Relaxed point defects in AcGaO3 (R-3c)

Each is one defect in a periodic cell, named by the atoms that it adds and removes. Nearby atoms may have rearranged, and its site needn't be the most stable one. Unless it was free, the lattice is the bulk crystal's, which may come from another functional.

One O vacancy (Ac16Ga16O47), relaxed in HSE06:
79
Lattice="-5.5874 3.2259 9.0628 -5.5874 -3.2259 -9.0628 0 -6.4517 9.0628" pbc="T T T"
Ac -5.6 -3.226 -5.664
O -5.854 -4.832 -3.411
O -4.083 -2.637 -3.381
O -6.854 -2.18 -3.403
Ga -5.605 -3.236 -2.263
O -7.141 -3.83 -1.164
Ac -5.617 -6.452 -1.133
O -4.328 -4.269 -1.134
Ac -8.397 -1.616 -1.133
O -5.376 -1.65 -1.087
Ac -2.81 -1.61 -1.132
Ga -8.377 -4.817 0.014
Ga -2.799 -4.83 0.008
O -5.854 -8.071 1.146
O -4.049 -5.882 1.129
O -6.837 -5.432 1.084
Ac -5.62 -3.194 1.142
O -3.082 -3.229 1.139
O -1.267 -1.046 1.138
O -9.67 -0.589 1.116
O -4.05 -0.577 1.117
O -8.541 -3.168 1.167
O -6.841 -0.904 1.211
Ga -5.599 -6.445 2.249
Ga -2.795 -1.623 2.262
Ga -8.387 -1.515 2.336
O -4.336 -7.443 3.399
O -7.136 -7.016 3.386
Ac -2.793 -4.881 3.38
Ac -8.381 -4.796 3.417
O -5.368 -4.809 3.352
O -1.549 -2.662 3.411
O -9.923 -2.235 3.398
O -4.324 -2.176 3.406
Ac -5.575 0 3.399
O -2.541 0 3.399
O -7.094 -2.548 3.475
Ga -8.382 -8.055 4.535
Ga -5.573 -3.233 4.539
Ga -0.012 -3.233 4.548
Ga -8.387 1.515 4.461
Ac -5.553 -6.461 5.646
O -2.954 -6.51 5.63
O -4.031 -3.882 5.599
O -6.841 0.904 5.586
O -8.669 -6.449 5.658
O -6.847 -4.274 5.663
O -1.25 -4.245 5.713
O -9.636 -3.795 5.668
O -5.768 -1.674 5.749
Ac -8.359 -1.623 5.718
Ac -2.804 -1.631 5.651
O -4.05 0.577 5.68
Ga -2.79 -4.861 6.784
Ga -8.387 -4.848 6.789
Ga -5.581 -0.011 6.81
O -4.335 -5.486 7.844
O -7.128 -5.879 7.93
O -9.916 -5.409 7.931
O -8.108 -3.226 7.93
Ac -5.558 -3.226 7.93
O -2.629 -3.226 7.93
O -7.128 -0.573 7.93
O -5.376 1.65 7.884
O -1.553 -5.847 7.961
O -4.335 -0.966 8.016
Ga -5.581 -6.441 9.049
Ga -0.018 -6.441 9.06
Ac -8.359 -4.829 10.142
O -5.768 -4.777 10.111
Ac -2.804 -4.82 10.209
O -6.847 -2.177 10.197
Ac -5.553 0.01 10.214
O -4.031 -2.569 10.261
Ga -5.573 -3.219 11.321
O -7.094 -3.904 12.385
O -4.324 -4.276 12.454
O -5.368 -1.642 12.508
Ac -5.62 -3.257 14.718
